Relaxed structures: F-43m CdTe(111)A on P3121 GaPO4(0001)

4 cells of CdTe(111)A on 4 of GaPO4(0001), with [01-1] along [2-1-10]; the film is strained by +4.9% and +4.9% in the plane and −3.6% along its normal. The learned potential PET-MAD placed the film on the substrate, for up to three pairs of terminations. DFT then relaxed up to 6 Å on each side of the interface, with the rest of the substrate held and the rest of the film rigid, and the same atoms of each slab alone.

The interface (24 Cd, 24 Ga, 96 O, 24 P and 24 Te atoms), relaxed in r2SCAN+rVV10:
192
Lattice="-4.8423 8.3872 0 -4.8423 -8.3872 0 0 0 57.6" pbc="T T F"
O -3.885 -2.095 7.02
O -1.464 2.099 7.02
O -6.316 2.332 7.273
O -3.895 6.525 7.273
O -4.115 -6.561 8.302
P -5.679 -6.438 8.319
O -1.693 -2.368 8.302
P -3.258 -2.245 8.319
Ga -7.645 3.088 8.288
Ga -5.223 7.281 8.288
O -6.507 -2.677 8.388
O -4.086 1.517 8.388
P -7.957 -2.513 8.479
P -5.536 1.681 8.479
O -6.322 0.438 8.944
O -3.901 4.631 8.944
O -3.637 -3.768 8.96
O -1.215 0.425 8.96
O -6.059 -5.518 9.504
O -3.638 -1.324 9.504
O -8.521 -1.362 9.581
O -6.099 2.831 9.581
Ga -5.096 -4.139 10.199
Ga -2.675 0.055 10.199
Ga -7.442 -0.014 10.289
Ga -5.021 4.179 10.289
O -6.072 -2.844 10.973
O -8.468 1.325 10.972
O -3.651 1.35 10.973
O -6.047 5.518 10.972
O -4.105 -4.752 11.677
O -1.684 -0.558 11.677
O -6.518 -0.537 11.771
O -4.097 3.657 11.771
P -3.514 -6.086 12.16
P -5.935 -1.893 12.16
P -1.093 -1.892 12.16
P -3.514 2.301 12.16
O -4.468 -1.696 12.552
O -6.889 2.497 12.552
O -2.047 2.497 12.552
O -4.468 6.691 12.552
O -4.245 -6.685 13.365
O -6.666 -2.492 13.365
O -1.823 -2.492 13.365
O -4.245 1.702 13.365
Ga -3.517 -2.295 13.998
Ga -5.938 1.898 13.998
Ga -1.096 1.898 13.998
Ga -3.517 6.092 13.998
O -4.194 -3.86 14.631
O -6.615 0.333 14.631
O -1.773 0.333 14.631
O -4.194 4.527 14.631
O -5.982 -5.366 15.444
O -8.403 -1.172 15.444
O -3.561 -1.172 15.444
O -5.982 3.021 15.444
P -5.078 -4.194 15.837
P -7.499 0 15.837
P -2.657 0 15.837
P -5.078 4.194 15.837
O -5.982 -3.021 16.23
O -8.403 1.172 16.23
O -3.561 1.172 16.23
O -5.982 5.366 16.23
O -4.194 -4.527 17.043
O -6.615 -0.333 17.043
O -1.773 -0.333 17.043
O -4.194 3.86 17.043
Ga -3.517 -6.092 17.675
Ga -5.938 -1.898 17.675
Ga -1.096 -1.898 17.675
Ga -3.517 2.295 17.675
O -4.245 -1.702 18.308
O -6.666 2.492 18.308
O -1.823 2.492 18.308
O -4.245 6.685 18.308
O -4.468 -6.691 19.121
O -6.889 -2.497 19.121
O -2.047 -2.497 19.121
O -4.468 1.696 19.121
P -3.514 -2.301 19.514
P -5.935 1.893 19.514
P -1.093 1.892 19.514
P -3.514 6.086 19.514
O -4.077 -3.67 19.907
O -6.498 0.524 19.907
O -1.656 0.524 19.907
O -4.077 4.718 19.907
O -6.089 -5.562 20.72
O -8.51 -1.369 20.72
O -3.668 -1.369 20.72
O -6.089 2.825 20.72
Ga -5.072 -4.194 21.353
Ga -7.493 0 21.353
Ga -2.65 0 21.353
Ga -5.072 4.194 21.353
O -6.089 -2.825 21.986
O -8.51 1.369 21.986
O -3.668 1.369 21.986
O -6.089 5.562 21.986
O -4.077 -4.718 22.799
O -6.499 -0.524 22.799
O -1.656 -0.524 22.799
O -4.077 3.67 22.799
P -3.545 -6.098 23.208
P -5.944 -1.898 23.2
P -3.532 2.293 23.204
P -5.921 6.5 23.189
O -4.474 -1.695 23.624
O -6.929 2.504 23.632
O -2.07 2.501 23.626
O -4.453 6.686 23.584
O -4.314 -6.711 24.387
O -6.667 -2.53 24.395
O -1.803 -2.458 24.423
O -4.286 1.671 24.381
Ga -3.503 -2.381 25.003
Ga -5.972 1.84 25.036
Ga -3.535 5.983 25.009
Ga -1.134 1.918 25.08
O -6.689 0.245 25.526
O -4.256 4.43 25.581
O -4.103 -3.942 25.667
O -2.025 0.439 25.7
O -8.302 -1.381 26.504
O -5.923 -5.397 26.555
O -3.612 -1.256 26.564
O -5.854 2.803 26.567
P -7.501 -0.099 26.792
P -4.897 -4.313 26.947
P -5.031 4.081 26.869
P -2.657 -0.006 27.015
O -8.43 0.992 27.253
O -5.955 5.171 27.349
O -5.771 -3.055 27.354
O -3.772 0.916 27.564
Ga -4.993 -1.432 27.916
O -6.474 -0.399 27.925
O -3.972 3.717 27.957
O -4.024 -4.71 28.09
O -1.695 -0.433 28.06
Cd -4.74 -7.845 29.018
Ga -4.011 2.159 28.97
Cd -2.249 -3.741 29.152
Cd -6.815 -3.257 29.607
Te -6.346 2.09 30.132
Te -4.343 6.422 30.238
Te -4.185 -1.971 30.271
Te -1.724 2.389 30.253
Cd -8.749 -1.61 32.932
Cd -6.198 2.581 32.88
Cd -1.598 2.489 33.121
Cd -4.021 -1.676 33.278
Te -3.923 -4.524 33.753
Te -1.554 -0.306 33.822
Te -6.394 -0.217 33.831
Te -3.917 3.987 33.85
Cd -3.973 -4.518 36.649
Cd -6.394 -0.324 36.649
Cd -1.551 -0.324 36.649
Cd -3.973 3.87 36.649
Te -6.394 -3.119 37.448
Te -8.815 1.074 37.448
Te -3.973 1.074 37.448
Te -6.394 5.268 37.448
Cd -6.394 -3.12 40.281
Cd -8.815 1.074 40.281
Cd -3.973 1.074 40.281
Cd -6.394 5.267 40.281
Te -3.973 -1.722 41.08
Te -6.394 2.472 41.08
Te -1.551 2.472 41.08
Te -3.973 6.666 41.08
Cd -3.973 -1.722 43.914
Cd -6.394 2.472 43.914
Cd -1.551 2.472 43.914
Cd -3.973 6.665 43.914
Te -3.973 -4.517 44.713
Te -6.394 -0.324 44.713
Te -1.551 -0.324 44.713
Te -3.973 3.87 44.713
Cd -3.969 -4.514 47.586
Cd -6.659 -0.48 47.567
Cd -1.292 -0.468 47.567
Cd -3.97 4.168 47.564
Te -3.978 1.074 47.868
Te -6.371 -3.137 48.507
Te -8.814 1.105 48.503
Te -6.414 5.254 48.503
Cd -3.979 1.132 50.567

The strained slab of F-43m CdTe(111)A alone (24 Cd and 24 Te atoms), relaxed in r2SCAN+rVV10:
48
Lattice="-4.8423 8.3872 0 -4.8423 -8.3872 0 0 0 33.6" pbc="T T F"
Cd -6.211 -3.213 6.615
Te -3.971 -1.558 6.593
Cd -8.814 1.274 6.614
Te -6.274 2.408 6.59
Te -1.67 2.407 6.589
Cd -6.571 5.176 6.615
Te -3.971 6.671 6.617
Cd -3.971 -1.708 9.431
Cd -6.38 2.464 9.428
Cd -1.564 2.464 9.428
Cd -3.971 6.665 9.482
Te -3.972 -4.515 10.246
Te -6.396 -0.322 10.256
Te -1.548 -0.322 10.256
Te -3.972 3.875 10.256
Cd -3.979 -4.517 13.087
Cd -6.401 -0.324 13.087
Cd -1.558 -0.324 13.087
Cd -3.979 3.87 13.087
Te -6.401 -3.119 13.886
Te -8.822 1.075 13.886
Te -3.979 1.075 13.886
Te -6.401 5.268 13.886
Cd -6.401 -3.119 16.719
Cd -8.822 1.074 16.719
Cd -3.979 1.074 16.719
Cd -6.401 5.268 16.719
Te -3.979 -1.721 17.518
Te -6.401 2.472 17.518
Te -1.558 2.472 17.518
Te -3.979 6.666 17.518
Cd -3.979 -1.722 20.351
Cd -6.401 2.472 20.351
Cd -1.558 2.472 20.351
Cd -3.98 6.666 20.351
Te -3.979 -4.517 21.15
Te -6.401 -0.323 21.15
Te -1.558 -0.323 21.15
Te -3.98 3.87 21.15
Cd -3.976 -4.513 24.023
Cd -6.666 -0.479 24.005
Cd -1.299 -0.468 24.005
Cd -3.977 4.168 24.002
Te -3.985 1.074 24.306
Te -6.378 -3.137 24.944
Te -8.821 1.105 24.941
Te -6.421 5.254 24.94
Cd -3.986 1.132 27.005

The interface (24 Cd, 24 Ga, 96 O, 24 P and 24 Te atoms), relaxed in r2SCAN+rVV10:
192
Lattice="-4.8423 8.3872 0 -4.8423 -8.3872 0 0 0 56" pbc="T T F"
O -3.885 -2.095 6.815
O -1.464 2.099 6.815
O -6.316 2.332 7.069
O -3.895 6.525 7.069
O -4.115 -6.561 8.098
P -5.679 -6.438 8.114
O -1.693 -2.368 8.098
P -3.258 -2.245 8.114
Ga -7.645 3.088 8.084
Ga -5.223 7.281 8.084
O -6.507 -2.677 8.183
O -4.086 1.517 8.183
P -7.957 -2.513 8.274
P -5.536 1.681 8.274
O -6.322 0.438 8.74
O -3.901 4.631 8.74
O -3.637 -3.768 8.755
O -1.215 0.425 8.755
O -6.059 -5.518 9.3
O -3.638 -1.324 9.3
O -8.521 -1.362 9.376
O -6.099 2.831 9.376
Ga -5.096 -4.139 9.994
Ga -2.675 0.055 9.994
Ga -7.442 -0.014 10.085
Ga -5.021 4.179 10.085
O -6.072 -2.844 10.768
O -8.468 1.325 10.768
O -3.651 1.35 10.768
O -6.047 5.518 10.768
O -4.105 -4.752 11.472
O -1.684 -0.558 11.472
O -6.518 -0.537 11.566
O -4.097 3.657 11.566
P -3.514 -6.086 11.955
P -5.935 -1.893 11.955
P -1.093 -1.892 11.955
P -3.514 2.301 11.955
O -4.468 -1.696 12.348
O -6.889 2.497 12.348
O -2.047 2.497 12.348
O -4.468 6.691 12.348
O -4.245 -6.685 13.161
O -6.666 -2.492 13.161
O -1.823 -2.492 13.161
O -4.245 1.702 13.161
Ga -3.517 -2.295 13.794
Ga -5.938 1.898 13.794
Ga -1.096 1.898 13.794
Ga -3.517 6.092 13.794
O -4.194 -3.86 14.427
O -6.615 0.333 14.427
O -1.773 0.333 14.427
O -4.194 4.527 14.427
O -5.982 -5.366 15.24
O -8.403 -1.172 15.24
O -3.561 -1.172 15.24
O -5.982 3.021 15.24
P -5.078 -4.194 15.632
P -7.499 0 15.632
P -2.657 0 15.632
P -5.078 4.194 15.632
O -5.982 -3.021 16.025
O -8.403 1.172 16.025
O -3.561 1.172 16.025
O -5.982 5.366 16.025
O -4.194 -4.527 16.838
O -6.615 -0.333 16.838
O -1.773 -0.333 16.838
O -4.194 3.86 16.838
Ga -3.517 -6.092 17.471
Ga -5.938 -1.898 17.471
Ga -1.096 -1.898 17.471
Ga -3.517 2.295 17.471
O -4.245 -1.702 18.104
O -6.666 2.492 18.104
O -1.823 2.492 18.104
O -4.245 6.685 18.104
O -4.468 -6.691 18.917
O -6.889 -2.497 18.917
O -2.047 -2.497 18.917
O -4.468 1.696 18.917
P -3.514 -2.301 19.309
P -5.935 1.893 19.309
P -1.093 1.892 19.309
P -3.514 6.086 19.309
O -4.077 -3.67 19.702
O -6.498 0.524 19.702
O -1.656 0.524 19.702
O -4.077 4.718 19.702
O -6.089 -5.562 20.515
O -8.51 -1.369 20.515
O -3.668 -1.369 20.515
O -6.089 2.825 20.515
Ga -5.072 -4.194 21.148
Ga -7.493 0 21.148
Ga -2.65 0 21.148
Ga -5.072 4.194 21.148
O -6.089 -2.825 21.781
O -8.51 1.369 21.781
O -3.668 1.369 21.781
O -6.089 5.562 21.781
O -4.077 -4.718 22.594
O -6.499 -0.524 22.594
O -1.656 -0.524 22.594
O -4.077 3.67 22.594
P -3.519 -6.087 22.991
P -5.968 -1.91 23.012
P -3.553 2.286 22.999
P -5.931 6.497 22.983
O -6.897 2.498 23.423
O -2.091 2.46 23.415
O -4.458 6.69 23.365
O -4.509 -1.75 23.471
O -4.259 -6.679 24.186
O -6.745 -2.515 24.189
O -1.808 -2.489 24.196
O -4.336 1.676 24.164
Ga -5.931 -6.435 24.843
Ga -3.589 6.069 24.839
Ga -3.473 -2.293 24.882
Ga -5.994 1.869 24.875
O -1.458 0.299 25.515
O -4.34 4.578 25.564
O -3.831 -3.896 25.689
O -6.608 0.337 25.663
O -6.044 -5.013 26.005
O -8.461 -1.216 26.289
O -3.436 -1.092 26.253
O -5.857 2.847 26.457
P -2.517 0.077 26.614
P -5.013 -4.08 26.651
P -7.7 0.048 26.717
O -3.323 1.381 26.682
P -5.172 4.239 26.81
O -5.622 -2.705 26.939
O -8.623 1.244 26.898
O -6.157 5.285 27.237
O -4.521 -4.709 28.008
O -1.839 -0.238 27.968
Ga -4.598 1.805 27.984
O -4.264 3.773 27.98
O -7.028 -0.318 28.085
Te -5.332 -6.578 28.46
Ga -6.548 -2.183 28.501
Cd -2.086 -2.182 29.075
Cd -3.238 4.716 29.826
Cd -8.192 0.558 30.114
Cd -4.59 0.899 30.352
Te -4.444 -1.865 30.602
Te -2.136 2.4 30.884
Te -6.707 2.689 30.971
Te -4.805 6.724 30.977
Cd -4.411 -1.841 33.523
Cd -6.887 2.351 33.702
Cd -1.982 2.381 33.776
Cd -4.433 6.555 33.796
Te -4.433 -4.616 34.463
Te -6.854 -0.422 34.463
Te -2.011 -0.422 34.463
Te -4.433 3.771 34.463
Cd -4.433 -4.616 37.297
Cd -6.854 -0.423 37.297
Cd -2.011 -0.422 37.297
Cd -4.433 3.771 37.297
Te -4.433 -7.412 38.095
Te -6.854 -3.218 38.095
Te -2.011 -3.218 38.095
Te -4.433 0.976 38.095
Cd -4.433 -7.412 40.929
Cd -6.854 -3.218 40.929
Cd -2.011 -3.218 40.929
Cd -4.433 0.975 40.929
Te -4.433 -1.82 41.728
Te -6.854 2.373 41.728
Te -2.011 2.373 41.728
Te -4.433 6.567 41.728
Cd -4.433 -1.82 44.561
Cd -6.854 2.373 44.561
Cd -2.011 2.373 44.561
Cd -4.433 6.567 44.561
Te -4.433 3.771 45.288
Te -4.433 -4.634 45.364
Te -6.868 -0.413 45.366
Te -1.998 -0.414 45.36
Cd -4.422 -3.917 48.104
Cd -2.598 -0.751 48.108
Cd -6.264 -0.745 48.112
Cd -4.424 3.785 48.128
Te -6.887 -3.229 49.195
Te -1.962 -3.228 49.205
Te -4.428 1.038 49.196

The strained slab of F-43m CdTe(111)A alone (24 Cd and 24 Te atoms), relaxed in r2SCAN+rVV10:
48
Lattice="-4.8423 8.3872 0 -4.8423 -8.3872 0 0 0 34.56" pbc="T T F"
Te -2.058 -0.407 6.77
Cd -4.788 -7.577 8.435
Cd -2.054 -2.846 8.431
Cd -4.171 0.818 8.436
Te -6.894 2.393 8.95
Cd -6.893 -3.203 9.511
Te -4.525 -1.831 9.553
Te -2.054 2.448 9.561
Te -4.422 6.553 9.55
Cd -6.893 2.377 11.878
Cd -4.483 -1.82 12.377
Cd -2.051 2.395 12.383
Cd -4.461 6.568 12.376
Te -4.472 -4.606 13.035
Te -6.893 -0.413 13.035
Te -2.051 -0.413 13.035
Te -4.472 3.781 13.035
Cd -4.472 -4.607 15.869
Cd -6.893 -0.413 15.869
Cd -2.051 -0.413 15.869
Cd -4.472 3.78 15.869
Te -4.472 -7.402 16.668
Te -6.893 -3.209 16.668
Te -2.051 -3.208 16.668
Te -4.472 0.985 16.668
Cd -4.472 -7.402 19.501
Cd -6.893 -3.209 19.501
Cd -2.051 -3.209 19.501
Cd -4.472 0.985 19.501
Te -4.472 -1.811 20.3
Te -6.893 2.383 20.3
Te -2.051 2.383 20.3
Te -4.472 6.577 20.3
Cd -4.472 -1.811 23.134
Cd -6.893 2.383 23.134
Cd -2.051 2.383 23.134
Cd -4.472 6.576 23.134
Te -4.472 -4.624 23.937
Te -6.908 -0.403 23.938
Te -2.037 -0.405 23.933
Te -4.473 3.781 23.861
Cd -4.462 -3.908 26.677
Cd -6.303 -0.736 26.684
Cd -2.637 -0.741 26.681
Cd -4.463 3.795 26.701
Te -6.926 -3.22 27.768
Te -2.002 -3.219 27.777
Te -4.468 1.047 27.768
